Relaxed structures: F-43m ZnS(110) on Fm-3m BaS(100)

6 cells of ZnS(110) on 6 of BaS(100), with [1-1-1] along [011]; the film is strained by +3.0% and −2.9% in the plane and −0.1% along its normal. The learned potential PET-MAD placed the film on the substrate, for up to three pairs of terminations. DFT then relaxed up to 6 Å on each side of the interface, with the rest of the substrate held and the rest of the film rigid, and the same atoms of each slab alone.

The strained slab of F-43m ZnS(110) alone (60 S and 60 Zn atoms), relaxed in r2SCAN+rVV10:
120
Lattice="9.034 0 0 0 13.551 0 0 0 30.72" pbc="T T F"
S 2.526 1.711 6.708
S 5.537 3.969 6.707
S 8.549 6.228 6.708
S 2.526 8.486 6.707
S 5.537 10.744 6.708
S 8.549 13.003 6.708
Zn 0.379 1.439 7.279
Zn 3.39 3.698 7.279
Zn 6.402 5.956 7.279
Zn 0.378 8.215 7.278
Zn 3.39 10.473 7.279
Zn 6.401 12.731 7.28
Zn 3.198 0.652 8.643
Zn 6.209 2.91 8.644
Zn 0.186 5.168 8.644
Zn 3.198 7.427 8.644
Zn 6.209 9.685 8.644
Zn 0.186 11.944 8.644
S 5.504 0.666 8.748
S 8.514 2.924 8.748
S 2.492 5.182 8.748
S 5.504 7.441 8.747
S 8.515 9.699 8.747
S 2.492 11.958 8.747
Zn 0.187 1.76 10.648
S 2.499 1.779 10.604
Zn 3.198 4.018 10.647
S 5.51 4.038 10.604
Zn 6.209 6.276 10.648
S 8.521 6.296 10.604
Zn 0.187 8.535 10.648
S 2.498 8.554 10.604
Zn 3.198 10.793 10.648
S 5.509 10.813 10.604
Zn 6.21 13.052 10.648
S 8.522 13.072 10.604
Zn 3.194 0.646 12.517
S 5.501 0.667 12.516
Zn 6.206 2.904 12.517
S 8.513 2.926 12.516
Zn 0.183 5.163 12.517
S 2.49 5.184 12.516
Zn 3.194 7.421 12.517
S 5.501 7.443 12.516
Zn 6.206 9.68 12.517
S 8.513 9.701 12.516
Zn 0.183 11.938 12.517
S 2.49 11.96 12.516
Zn 0.183 1.775 14.414
S 2.49 1.796 14.413
Zn 3.194 4.033 14.414
S 5.501 4.055 14.413
Zn 6.206 6.292 14.414
S 8.513 6.313 14.413
Zn 0.183 8.55 14.414
S 2.49 8.572 14.413
Zn 3.194 10.809 14.414
S 5.501 10.83 14.413
Zn 6.206 13.067 14.414
S 8.513 13.089 14.413
Zn 3.194 0.646 16.311
S 5.501 0.667 16.31
Zn 6.206 2.904 16.311
S 8.513 2.926 16.31
Zn 0.183 5.163 16.311
S 2.49 5.184 16.31
Zn 3.194 7.421 16.311
S 5.501 7.443 16.31
Zn 6.206 9.68 16.311
S 8.513 9.701 16.31
Zn 0.183 11.938 16.311
S 2.49 11.96 16.31
Zn 0.183 1.775 18.208
S 2.49 1.796 18.206
Zn 3.194 4.033 18.208
S 5.501 4.055 18.206
Zn 6.206 6.292 18.208
S 8.513 6.313 18.206
Zn 0.183 8.55 18.208
S 2.49 8.572 18.206
Zn 3.194 10.809 18.208
S 5.501 10.83 18.206
Zn 6.206 13.067 18.208
S 8.513 13.089 18.206
Zn 3.197 0.635 20.074
S 5.509 0.654 20.121
Zn 6.208 2.893 20.074
S 8.521 2.913 20.121
Zn 0.186 5.152 20.074
S 2.498 5.171 20.121
Zn 3.197 7.41 20.074
S 5.509 7.429 20.121
Zn 6.208 9.669 20.074
S 8.521 9.688 20.121
Zn 0.186 11.927 20.074
S 2.498 11.947 20.121
S 2.492 1.799 21.977
S 5.503 4.057 21.977
S 8.514 6.316 21.977
S 2.492 8.574 21.977
S 5.503 10.833 21.977
S 8.514 13.091 21.977
Zn 0.186 1.784 22.078
Zn 3.197 4.042 22.078
Zn 6.208 6.301 22.078
Zn 0.186 8.559 22.078
Zn 3.197 10.818 22.078
Zn 6.208 13.076 22.078
Zn 3.387 0.313 23.441
Zn 6.398 2.572 23.441
Zn 0.376 4.83 23.441
Zn 3.387 7.089 23.441
Zn 6.398 9.347 23.441
Zn 0.376 11.606 23.441
S 5.536 0.584 24.013
S 8.547 2.843 24.013
S 2.524 5.101 24.013
S 5.536 7.36 24.013
S 8.547 9.618 24.013
S 2.524 11.877 24.013
